Relaxed surfaces of ZnSiAs2 (I-42d)

Miller indices refer to the conventional cell with roughly a = 5.6 Å, c = 10.9 Å. A slab's termination, or an adsorbate's site, needn't be the most stable one. Unless it was free, the lattice is the bulk crystal's, which may come from another functional.

A (110) slab with H added as an adsorbate (8 As, 1 H, 4 Si and 4 Zn atoms, net moment 1 μB), relaxed in r2SCAN with the first 8 atoms held:
17
Lattice="6.7496 0 0 -2.0942 6.4166 0 0 0 19.9875" pbc="T T F"
As 2.443 5.672 5.367
As -0.057 2.333 5.673
Zn 2.126 3.415 6.185
Si 6.443 0.064 6.256
Zn 1.513 6.354 7.599
Si -0.958 3.138 7.694
As -0.851 5.519 7.713
As 3.546 2.38 7.838
As 0.191 2.376 9.651
As 2.51 5.509 9.696
Si 2.456 3.137 9.821
Zn -1.925 6.321 9.834
Zn 5.464 3.216 11.389
Si 1.407 6.391 11.597
As -0.749 5.524 11.79
As 3.28 2.329 11.882
H 2.216 5.991 12.783

A (110) slab with H added as an adsorbate (8 As, 1 H, 4 Si and 4 Zn atoms, net moment 1 μB), relaxed in r2SCAN with the first 8 atoms held:
17
Lattice="6.7496 0 0 -2.0942 6.4166 0 0 0 19.9875" pbc="T T F"
As 2.443 5.672 5.367
As -0.057 2.333 5.673
Zn 2.126 3.415 6.185
Si 6.443 0.064 6.256
Zn 1.513 6.354 7.599
Si -0.958 3.138 7.694
As -0.851 5.519 7.713
As 3.546 2.38 7.838
As 0.179 2.379 9.658
As 2.479 5.52 9.731
Si 2.442 3.139 9.819
Zn -1.965 6.354 9.768
Zn 5.462 3.246 11.37
Si 3.524 0.023 11.636
As -0.734 5.55 11.74
As 3.286 2.368 11.902
H -1.339 6.254 12.926

A (110) slab with H added as an adsorbate (8 As, 1 H, 4 Si and 4 Zn atoms, net moment 1 μB), relaxed in r2SCAN with the first 8 atoms held:
17
Lattice="6.7496 0 0 -2.0942 6.4166 0 0 0 19.9875" pbc="T T F"
As 2.443 5.672 5.367
As -0.057 2.333 5.673
Zn 2.126 3.415 6.185
Si 6.443 0.064 6.256
Zn 1.513 6.354 7.599
Si -0.958 3.138 7.694
As -0.851 5.519 7.713
As 3.546 2.38 7.838
As 0.197 2.351 9.648
As 2.478 5.559 9.724
Si 2.431 3.185 9.794
Zn -1.912 6.243 9.876
Zn 5.409 3.405 11.147
Si 3.476 0.108 11.597
As 3.303 2.472 11.86
As -0.85 5.969 12.138
H -0.541 4.466 12.464

A (110) slab (8 As, 4 Si and 4 Zn atoms), relaxed in r2SCAN with the first 8 atoms held:
16
Lattice="6.7496 0 0 -2.0942 6.4166 0 0 0 19.9875" pbc="T T F"
As 2.443 5.672 5.367
As -0.057 2.333 5.673
Zn 2.126 3.415 6.185
Si 6.443 0.064 6.256
Zn 1.513 6.354 7.599
Si -0.958 3.138 7.694
As -0.851 5.519 7.713
As 3.546 2.38 7.838
As 0.172 2.384 9.65
Si 2.418 3.141 9.79
As 2.53 5.523 9.772
Zn -1.855 6.361 9.884
Si 3.068 0.06 11.226
Zn 5.491 3.42 11.292
As 3.316 2.329 11.81
As -0.937 5.673 12.111
